Relaxed structures from a DFT study of these cases:
- MoOF4 adsorbed on a full inhibitor layer of butanethiol (bound by BuSH → C4H9S* + ½ H2; 5.6 per nm²) on bare TiN(100)
- the reaction [C4H9S]* + MoOF4 → F* + [C4H9S]MoOF3* at a full inhibitor layer of butanethiol (bound by BuSH → C4H9S* + ½ H2; 5.6 per nm²) on bare TiN(100)
- the reaction MoOF4 → MoOF3* + F* at a full inhibitor layer of butanethiol (bound by BuSH → C4H9S* + ½ H2; 5.6 per nm²) on bare TiN(100)
- MoOF4 adsorbed on a full inhibitor layer of butanethiol (bound by BuSH → C4H9S* + ½ H2; 5.6 per nm²), less one molecule per cell, on bare TiN(100)
- the reaction MoOF4 → MoOF3* + F* at a full inhibitor layer of butanethiol (bound by BuSH → C4H9S* + ½ H2; 5.6 per nm²), less one molecule per cell, on bare TiN(100)
- the reaction [C4H9S]* + MoOF4 → F* + [C4H9S]MoOF3* at a full inhibitor layer of butanethiol (bound by BuSH → C4H9S* + ½ H2; 5.6 per nm²), less one molecule per cell, on bare TiN(100)
- the reaction MoOF4 → MoOF4* (between the inhibitors) at a full inhibitor layer of butanethiol (bound by BuSH → C4H9S* + ½ H2; 5.6 per nm²), less one molecule per cell, on bare TiN(100)

They can include metastable forms and reference structures, such as a clean host or a free molecule. Learned potentials proposed many of the starting structures, and made any amorphous part.

A slab (C36F4H81MoN80OS9Ti80, net moment 1 μB), relaxed in r2SCAN+rVV10 with the first 80 atoms held:
292
Lattice="13.3585 0 0 0 13.3585 0 0 0 30" pbc="T T F"
N 0 0 6
N 6.679 0 6
Ti 4.676 0.668 6
Ti 11.355 0.668 6
N 2.672 1.336 6
N 9.351 1.336 6
Ti 0.668 2.004 6
Ti 7.347 2.004 6
N 5.343 2.672 6
N 12.023 2.672 6
Ti 3.34 3.34 6
Ti 10.019 3.34 6
N 1.336 4.008 6
N 8.015 4.008 6
Ti 6.011 4.676 6
Ti 12.691 4.676 6
N 4.008 5.343 6
N 10.687 5.343 6
Ti 2.004 6.011 6
Ti 8.683 6.011 6
N 0 6.679 6
N 6.679 6.679 6
Ti 4.676 7.347 6
Ti 11.355 7.347 6
N 2.672 8.015 6
N 9.351 8.015 6
Ti 0.668 8.683 6
Ti 7.347 8.683 6
N 5.343 9.351 6
N 12.023 9.351 6
Ti 3.34 10.019 6
Ti 10.019 10.019 6
N 1.336 10.687 6
N 8.015 10.687 6
Ti 6.011 11.355 6
Ti 12.691 11.355 6
N 4.008 12.023 6
N 10.687 12.023 6
Ti 2.004 12.691 6
Ti 8.683 12.691 6
Ti 0 0 8.112
Ti 6.679 0 8.112
N 4.676 0.668 8.112
N 11.355 0.668 8.112
Ti 2.672 1.336 8.112
Ti 9.351 1.336 8.112
N 0.668 2.004 8.112
N 7.347 2.004 8.112
Ti 5.343 2.672 8.112
Ti 12.023 2.672 8.112
N 3.34 3.34 8.112
N 10.019 3.34 8.112
Ti 1.336 4.008 8.112
Ti 8.015 4.008 8.112
N 6.011 4.676 8.112
N 12.691 4.676 8.112
Ti 4.008 5.343 8.112
Ti 10.687 5.343 8.112
N 2.004 6.011 8.112
N 8.683 6.011 8.112
Ti 0 6.679 8.112
Ti 6.679 6.679 8.112
N 4.676 7.347 8.112
N 11.355 7.347 8.112
Ti 2.672 8.015 8.112
Ti 9.351 8.015 8.112
N 0.668 8.683 8.112
N 7.347 8.683 8.112
Ti 5.343 9.351 8.112
Ti 12.023 9.351 8.112
N 3.34 10.019 8.112
N 10.019 10.019 8.112
Ti 1.336 10.687 8.112
Ti 8.015 10.687 8.112
N 6.011 11.355 8.112
N 12.691 11.355 8.112
Ti 4.008 12.023 8.112
Ti 10.687 12.023 8.112
N 2.004 12.691 8.112
N 8.683 12.691 8.112
Ti 4.693 0.657 10.214
Ti 11.377 0.673 10.219
N 2.68 1.34 10.231
Ti 0.657 2.008 10.203
Ti 7.363 2.008 10.217
Ti 10.04 3.335 10.228
Ti 6.001 4.674 10.246
Ti 12.684 4.692 10.236
Ti 1.98 6.004 10.245
Ti 8.663 6.018 10.231
Ti 4.684 7.338 10.242
Ti 11.325 7.353 10.232
Ti 0.667 8.693 10.218
Ti 7.326 8.675 10.245
Ti 3.331 10.006 10.227
Ti 10.022 10.031 10.222
Ti 12.674 11.349 10.228
Ti 6.03 11.359 10.219
Ti 2.016 12.67 10.198
Ti 8.676 12.69 10.238
N 6.685 0.009 10.264
N 9.368 1.329 10.274
N 5.344 2.671 10.272
N 12.033 2.683 10.274
Ti 3.343 3.365 10.251
N 1.328 4.008 10.276
N 8.019 4.007 10.255
N 10.676 5.348 10.26
N 3.995 5.352 10.288
N 6.673 6.67 10.267
N 13.34 6.693 10.273
N 2.668 8.004 10.263
N 9.331 8.028 10.275
N 12.018 9.347 10.265
N 5.335 9.355 10.273
N 1.329 10.689 10.261
N 8.018 10.682 10.27
N 4.019 12.007 10.256
N 10.683 12.035 10.271
N 0.012 13.345 10.26
N 4.618 0.623 12.245
N 11.453 0.695 12.238
Ti 2.694 1.338 12.215
N 0.706 1.944 12.211
N 7.418 2.004 12.233
N 0.713 8.719 12.249
N 10.07 10.055 12.25
N 6.072 11.391 12.245
N 2.082 12.708 12.206
N 10.071 3.317 12.318
N 12.65 4.74 12.313
N 1.905 5.979 12.298
N 8.668 6.022 12.292
N 11.269 7.349 12.27
N 4.72 7.381 12.261
N 7.281 8.666 12.306
N 3.269 9.99 12.292
N 12.628 11.331 12.3
N 8.619 12.671 12.301
Ti 6.666 0.05 12.378
Ti 9.406 1.316 12.388
Ti 5.342 2.678 12.381
Ti 12.076 2.693 12.4
N 3.334 3.34 12.436
Ti 1.303 4 12.398
Ti 8.027 3.964 12.355
N 5.987 4.642 12.352
Ti 3.959 5.369 12.389
Ti 10.659 5.355 12.366
Ti 6.69 6.624 12.424
Ti 13.315 6.715 12.37
Ti 2.656 8.018 12.369
Ti 9.314 8.074 12.368
Ti 12.032 9.347 12.389
Ti 5.338 9.363 12.383
Ti 1.331 10.716 12.374
Ti 8.022 10.695 12.399
Ti 4.03 11.985 12.361
Ti 10.682 12.051 12.391
Ti 0.03 13.326 12.368
F 8.238 3.656 14.257
F 10.388 5.458 14.333
S 10.34 0.169 14.482
S 6.078 1.499 14.497
S 0.274 2.917 14.538
S 3.47 6.938 14.488
S 12.922 8.253 14.532
S 4.949 10.821 14.509
S 1.021 12.191 14.462
S 8.953 9.653 14.553
H 3.827 0.625 14.712
S 7.065 6.162 14.918
H 1.291 6.152 15.158
H 2.805 9.968 15.228
H 12.233 11.419 15.237
C 4.615 0.944 15.41
H 4.874 5.308 15.369
H 10.724 7.71 15.368
H 6.816 8.965 15.427
H 8.151 12.958 15.352
C 2.251 6.279 15.666
C 3.761 10.17 15.725
C 13.2 11.618 15.711
H 3.629 2.824 15.806
H 12.337 4.504 15.836
Mo 9.046 4.876 15.813
C 11.714 7.775 15.818
C 9.159 13.023 15.773
F 10.258 3.426 15.884
C 5.816 5.265 15.907
C 7.799 9.142 15.868
H 4.909 0.048 15.958
H 6.13 4.226 15.979
H 2.613 5.286 15.959
C 13.169 3.834 16.054
H 4.162 9.209 16.058
H 0.224 10.665 16.084
H 9.457 12.02 16.088
H 11.99 6.773 16.156
H 8.171 8.181 16.226
H 0.678 4.428 16.336
H 12.622 0.194 16.418
C 4.098 2.006 16.369
H 3.077 12.029 16.545
H 8.917 1.645 16.571
H 1.692 8.139 16.565
H 11.336 9.726 16.62
H 7.252 11.054 16.708
H 2.241 1.029 16.804
O 9.487 6.106 16.848
C 13.073 12.644 16.825
C 9.254 0.668 16.918
H 11.937 2.294 16.892
H 4.941 2.441 16.912
C 2.111 7.181 16.886
C 3.579 11.123 16.897
F 7.951 3.862 16.987
C 11.721 8.767 16.979
C 7.69 10.106 17.036
H 5.317 6.948 17.126
H 10.312 0.785 17.169
H 0.295 2.103 17.201
C 12.845 2.836 17.163
H 0.715 12.919 17.174
C 5.72 5.938 17.266
H 3.107 7.391 17.292
H 12.756 8.943 17.293
H 4.563 11.428 17.274
H 6.566 13.156 17.266
C 3.108 1.405 17.359
H 8.688 10.331 17.431
H 0.243 6.37 17.592
H 6.765 1.494 17.709
H 6.725 6.062 17.682
H 5.842 9.262 17.738
H 1.796 10.194 17.664
H 11.254 11.863 17.664
H 3.577 0.537 17.832
H 3.876 4.985 17.835
H 9.866 8.153 17.877
C 6.976 0.47 18.023
H 2.233 3.282 17.997
H 11.425 5.148 18.012
C 1.245 6.573 17.983
C 2.78 10.499 18.036
C 12.265 12.12 18.003
C 6.837 9.486 18.141
C 8.479 0.283 18.176
C 10.903 8.299 18.182
C 4.868 5.166 18.26
H 1.663 5.601 18.267
C 2.665 2.38 18.437
H 5.319 4.182 18.422
H 7.271 8.52 18.424
H 3.277 9.578 18.362
H 12.714 11.185 18.351
C 12.684 3.463 18.549
H 10.531 3.728 18.53
H 11.258 7.312 18.494
H 8.711 12.61 18.466
C 11.435 4.313 18.713
H 0.211 4.061 18.784
H 11.672 0.664 18.864
H 2.069 12.339 18.941
H 6.445 0.281 18.96
H 8.832 0.92 18.994
H 0.718 8.429 18.98
H 1.907 1.939 19.088
H 3.509 2.685 19.059
H 10.521 10.225 19.123
H 6.243 11.328 19.119
C 1.137 7.45 19.223
C 2.61 11.434 19.226
C 12.182 13.104 19.16
H 12.671 2.654 19.286
H 4.333 6.906 19.436
C 10.948 9.25 19.371
C 6.705 10.372 19.371
H 13.181 0.022 19.51
C 4.739 5.902 19.586
H 3.58 11.74 19.625
H 11.37 4.731 19.72
H 2.116 7.614 19.678
H 11.97 9.418 19.72
H 7.684 10.584 19.809
H 0.491 6.99 19.974
H 2.052 10.952 20.032
H 11.638 12.678 20.005
H 5.715 6.013 20.064
H 6.093 9.895 20.14
H 10.376 8.842 20.207
H 4.082 5.375 20.281

A slab (C32FH72N80S8Ti80), relaxed in r2SCAN+rVV10 with the first 80 atoms held:
273
Lattice="13.3585 0 0 0 13.3585 0 0 0 30" pbc="T T F"
N 0 0 6
N 6.679 0 6
Ti 4.676 0.668 6
Ti 11.355 0.668 6
N 2.672 1.336 6
N 9.351 1.336 6
Ti 0.668 2.004 6
Ti 7.347 2.004 6
N 5.343 2.672 6
N 12.023 2.672 6
Ti 3.34 3.34 6
Ti 10.019 3.34 6
N 1.336 4.008 6
N 8.015 4.008 6
Ti 6.011 4.676 6
Ti 12.691 4.676 6
N 4.008 5.343 6
N 10.687 5.343 6
Ti 2.004 6.011 6
Ti 8.683 6.011 6
N 0 6.679 6
N 6.679 6.679 6
Ti 4.676 7.347 6
Ti 11.355 7.347 6
N 2.672 8.015 6
N 9.351 8.015 6
Ti 0.668 8.683 6
Ti 7.347 8.683 6
N 5.343 9.351 6
N 12.023 9.351 6
Ti 3.34 10.019 6
Ti 10.019 10.019 6
N 1.336 10.687 6
N 8.015 10.687 6
Ti 6.011 11.355 6
Ti 12.691 11.355 6
N 4.008 12.023 6
N 10.687 12.023 6
Ti 2.004 12.691 6
Ti 8.683 12.691 6
Ti 0 0 8.112
Ti 6.679 0 8.112
N 4.676 0.668 8.112
N 11.355 0.668 8.112
Ti 2.672 1.336 8.112
Ti 9.351 1.336 8.112
N 0.668 2.004 8.112
N 7.347 2.004 8.112
Ti 5.343 2.672 8.112
Ti 12.023 2.672 8.112
N 3.34 3.34 8.112
N 10.019 3.34 8.112
Ti 1.336 4.008 8.112
Ti 8.015 4.008 8.112
N 6.011 4.676 8.112
N 12.691 4.676 8.112
Ti 4.008 5.343 8.112
Ti 10.687 5.343 8.112
N 2.004 6.011 8.112
N 8.683 6.011 8.112
Ti 0 6.679 8.112
Ti 6.679 6.679 8.112
N 4.676 7.347 8.112
N 11.355 7.347 8.112
Ti 2.672 8.015 8.112
Ti 9.351 8.015 8.112
N 0.668 8.683 8.112
N 7.347 8.683 8.112
Ti 5.343 9.351 8.112
Ti 12.023 9.351 8.112
N 3.34 10.019 8.112
N 10.019 10.019 8.112
Ti 1.336 10.687 8.112
Ti 8.015 10.687 8.112
N 6.011 11.355 8.112
N 12.691 11.355 8.112
Ti 4.008 12.023 8.112
Ti 10.687 12.023 8.112
N 2.004 12.691 8.112
N 8.683 12.691 8.112
Ti 4.7 0.663 10.216
Ti 11.377 0.671 10.224
N 2.682 1.34 10.233
Ti 0.657 1.998 10.205
Ti 7.372 2.032 10.241
Ti 10.016 3.322 10.234
Ti 6.01 4.648 10.236
Ti 12.696 4.684 10.232
N 10.681 5.344 10.241
Ti 1.982 6.001 10.241
Ti 8.668 6.002 10.222
N 6.668 6.676 10.24
Ti 4.658 7.342 10.225
Ti 11.334 7.369 10.22
Ti 0.679 8.686 10.227
Ti 7.337 8.698 10.219
Ti 3.328 10.006 10.227
Ti 10.025 10.028 10.228
Ti 12.675 11.343 10.231
Ti 6.021 11.36 10.219
Ti 2.018 12.668 10.203
Ti 8.672 12.693 10.246
N 6.688 0.015 10.273
N 9.365 1.325 10.278
N 5.346 2.666 10.276
N 12.026 2.68 10.266
Ti 3.344 3.369 10.26
N 1.33 4.001 10.275
N 8.021 4.013 10.27
N 4.001 5.346 10.285
N 13.343 6.69 10.267
N 2.667 8 10.271
N 9.334 8.022 10.261
N 12.024 9.347 10.267
N 5.331 9.357 10.259
N 1.328 10.687 10.262
N 8.021 10.686 10.268
N 4.018 12.009 10.256
N 10.682 12.034 10.269
N 0.012 13.341 10.262
N 4.625 0.623 12.247
Ti 2.698 1.339 12.213
N 0.716 1.936 12.23
Ti 10.663 5.345 12.224
Ti 6.669 6.675 12.223
N 2.079 12.702 12.223
N 11.446 0.692 12.259
N 7.426 2.031 12.275
N 12.647 4.742 12.302
N 1.916 5.982 12.306
N 11.268 7.335 12.278
N 4.716 7.382 12.26
N 0.719 8.712 12.26
N 7.268 8.664 12.256
N 3.274 9.984 12.291
N 10.068 10.053 12.284
N 12.629 11.326 12.295
N 6.068 11.388 12.255
N 8.616 12.663 12.296
Ti 6.662 0.03 12.38
Ti 9.393 1.323 12.378
Ti 5.361 2.674 12.387
Ti 12.076 2.664 12.383
N 3.338 3.334 12.444
N 10.051 3.333 12.376
Ti 1.281 4.004 12.371
N 5.999 4.674 12.365
Ti 3.972 5.339 12.408
N 8.671 6.032 12.354
Ti 13.329 6.716 12.37
Ti 2.692 7.979 12.373
Ti 9.335 8.047 12.368
Ti 12.03 9.334 12.372
Ti 5.324 9.383 12.368
Ti 1.334 10.705 12.369
Ti 8.022 10.661 12.361
Ti 4.028 11.985 12.357
Ti 10.682 12.049 12.381
Ti 0.035 13.317 12.368
Ti 8.032 4.008 12.563
F 8.055 4.062 14.357
S 10.273 0.082 14.51
S 6.061 1.466 14.525
S 0.027 2.953 14.523
S 3.622 6.686 14.548
S 12.938 8.121 14.53
S 8.854 9.284 14.528
S 4.927 10.786 14.519
S 0.967 12.157 14.486
H 3.862 0.476 14.659
H 6.715 8.203 14.835
H 11.756 4.638 15.066
H 1.429 5.894 15.149
H 2.759 9.921 15.145
H 10.732 7.38 15.173
H 12.134 11.439 15.196
H 8.069 12.705 15.193
C 4.558 0.925 15.382
H 3.491 2.795 15.438
C 7.607 8.341 15.462
C 12.417 3.995 15.658
C 2.376 6 15.69
H 8.031 7.349 15.657
C 11.683 7.515 15.701
C 3.696 10.11 15.68
C 13.101 11.568 15.693
C 9.043 12.789 15.685
H 10.975 2.453 16.045
H 2.709 5.002 15.987
H 4.079 9.143 16.014
H 0.073 10.582 16.026
H 9.361 11.776 15.954
H 4.844 0.117 16.056
C 3.877 2.05 16.147
H 12.01 6.538 16.059
H 13.108 4.64 16.206
H 9.847 5.286 16.265
H 2.037 0.967 16.363
H 12.606 0.14 16.485
H 11.113 9.42 16.509
H 6.659 9.934 16.536
H 3.018 11.972 16.509
C 11.631 3.114 16.622
H 8.911 3.844 16.601
H 1.9 7.897 16.565
H 8.493 1.269 16.658
H 4.613 2.568 16.772
C 7.217 9.021 16.766
C 8.985 0.325 16.92
C 2.21 6.904 16.905
C 11.512 8.468 16.873
C 3.469 11.041 16.863
C 12.992 12.542 16.856
C 2.739 1.508 17.007
H 6.583 12.251 16.981
H 12.345 2.467 17.139
H 1.508 3.278 17.071
C 9.582 4.575 17.053
H 5.513 7.75 17.094
H 10.009 0.575 17.213
H 12.496 8.682 17.308
H 8.12 9.332 17.303
H 4.437 11.306 17.304
H 0.634 12.741 17.253
H 3.186 7.026 17.391
H 0.214 6.33 17.464
H 9.627 7.653 17.503
H 1.594 10.21 17.517
C 10.809 3.896 17.646
H 11.107 11.802 17.58
H 3.15 0.774 17.71
C 6.385 8.103 17.656
H 6.289 0.446 17.762
C 1.993 2.591 17.768
H 9.026 5.126 17.815
C 1.205 6.38 17.926
H 6.97 7.208 17.896
C 10.596 7.899 17.949
C 2.586 10.412 17.936
C 6.783 12.837 17.882
C 12.106 12.014 17.977
H 11.456 4.63 18.144
C 8.276 13.025 18.101
H 1.466 5.355 18.206
H 2.998 9.438 18.217
H 11.009 6.95 18.311
H 12.502 11.054 18.328
H 8.747 12.055 18.302
H 1.216 2.167 18.409
H 2.669 3.175 18.401
H 10.486 3.201 18.429
H 5.349 9.682 18.719
H 6.315 12.321 18.725
H 11.612 0.593 18.822
H 9.982 9.806 18.783
H 0.82 8.265 18.936
C 5.943 8.793 18.939
H 2.039 12.264 18.932
H 8.44 0.276 18.996
C 10.401 8.854 19.119
C 12.007 12.984 19.146
C 1.128 7.245 19.178
C 2.457 11.284 19.177
H 6.808 9.114 19.527
H 5.339 8.133 19.566
H 11.354 9.072 19.609
H 3.434 11.452 19.638
H 12.991 13.164 19.587
H 2.102 7.306 19.672
H 0.413 6.84 19.897
H 9.727 8.436 19.869
H 1.809 10.823 19.925
H 11.352 12.602 19.932

A molecule (C4F3H9MoOS), relaxed in r2SCAN+rVV10:
19
C4F3H9MoOS
C -0.836 0.703 2.747
C -1.358 0.259 1.388
C -0.351 0.524 0.272
C -0.883 0.069 -1.075
S 0.205 0.43 -2.497
H 0.086 0.177 3.002
H -0.618 1.773 2.753
H -1.562 0.505 3.536
H -2.295 0.778 1.162
H -1.595 -0.809 1.412
H -0.113 1.591 0.229
H 0.585 0.003 0.495
H -1.814 0.585 -1.321
H -1.073 -1.006 -1.09
Mo 2.095 -0.894 -2.182
O 2.883 -0.43 -0.79
F 2.797 0.201 -3.502
F 2.893 -2.293 -3.106
F 0.954 -2.163 -1.435
